Relaxed crystal structures

NaAg2BiCl6 (R-3), relaxed in r2SCAN+rVV10:
{"group": "R-3", "cell": {"a": 6.87, "c": 18.905}, "sites": [["Na", "3a", 0, 0, 0], ["Ag", "6c", 0, 0, 0.3094], ["Bi", "3b", 0, 0, 0.5], ["Cl", "18f", 0.0113, 0.3215, 0.5864]]}

YBiCl6 (R3), relaxed in r2SCAN+rVV10:
{"group": "R3", "cell": {"a": 6.89, "c": 17.738}, "sites": [["Bi", "3a", 0, 0, 0.1667], ["Y", "3a", 0, 0, 0.8336], ["Cl", "9b", 0.343, 0.32, 0.0833], ["Cl", "9b", 0.674, 0.6915, 0.9177]]}

BiCl3 (Cmcm), relaxed in r2SCAN:
{"group": "Cmcm", "cell": {"a": 3.965, "b": 12.448, "c": 8.553}, "sites": [["Bi", "4c", 0, 0.2354, 0.25], ["Cl", "4c", 0, 0.5861, 0.25], ["Cl", "8f", 0, 0.1489, 0.5637]]}

NaLi2BiCl6 (R-3), relaxed in r2SCAN+rVV10:
{"group": "R-3", "cell": {"a": 6.601, "c": 19.012}, "sites": [["Na", "3a", 0, 0, 0], ["Li", "6c", 0, 0, 0.3129], ["Bi", "3b", 0, 0, 0.5], ["Cl", "18f", -0.0114, 0.3138, 0.5895]]}

NaCaBiCl6 (P312), relaxed in r2SCAN+rVV10:
{"group": "P312", "cell": {"a": 6.824, "c": 6.044}, "sites": [["Ca", "1a", 0, 0, 0], ["Bi", "1d", "1/3", "2/3", 0.5], ["Na", "1f", "2/3", "1/3", 0.5], ["Cl", "6l", 0.3365, -0.0018, 0.2478]]}

YBiCl6 (Amm2), relaxed in r2SCAN+rVV10:
{"group": "Amm2", "cell": {"a": 8.523, "b": 3.856, "c": 11.84}, "sites": [["Bi", "2a", 0, 0, 0.238], ["Y", "2b", 0.5, 0, 0.7567], ["Cl", "2a", 0, 0, 0.5765], ["Cl", "2b", 0.5, 0, 0.4118], ["Cl", "4c", 0.3199, 0, 0.1453], ["Cl", "4c", 0.1897, 0, 0.853]]}

LiBiCdCl6 (R3), relaxed in r2SCAN+rVV10:
{"group": "R3", "cell": {"a": 6.679, "c": 17.528}, "sites": [["Bi", "3a", 0, 0, 0.1667], ["Cd", "3a", 0, 0, 0.8322], ["Li", "3a", 0, 0, 0.5002], ["Cl", "9b", 0.3424, 0.348, 0.084], ["Cl", "9b", 0.6776, 0.6631, 0.9154]]}

LiBiMgCl6 (R3), relaxed in r2SCAN+rVV10:
{"group": "R3", "cell": {"a": 6.566, "c": 17.492}, "sites": [["Bi", "3a", 0, 0, 0.1667], ["Mg", "3a", 0, 0, 0.8343], ["Li", "3a", 0, 0, 0.5019], ["Cl", "9b", 0.3597, 0.3516, 0.087], ["Cl", "9b", 0.6899, 0.6781, 0.9154]]}

LiBiMgCl6 (P312), relaxed in r2SCAN+rVV10:
{"group": "P312", "cell": {"a": 6.538, "c": 5.799}, "sites": [["Li", "1a", 0, 0, 0], ["Bi", "1d", "1/3", "2/3", 0.5], ["Mg", "1f", "2/3", "1/3", 0.5], ["Cl", "6l", 0.3495, 0.0243, 0.2491]]}

LiBiCdCl6 (P312), relaxed in r2SCAN+rVV10:
{"group": "P312", "cell": {"a": 6.547, "c": 5.89}, "sites": [["Cd", "1a", 0, 0, 0], ["Bi", "1d", "1/3", "2/3", 0.5], ["Li", "1f", "2/3", "1/3", 0.5], ["Cl", "6l", 0.3457, 0.0188, 0.2467]]}
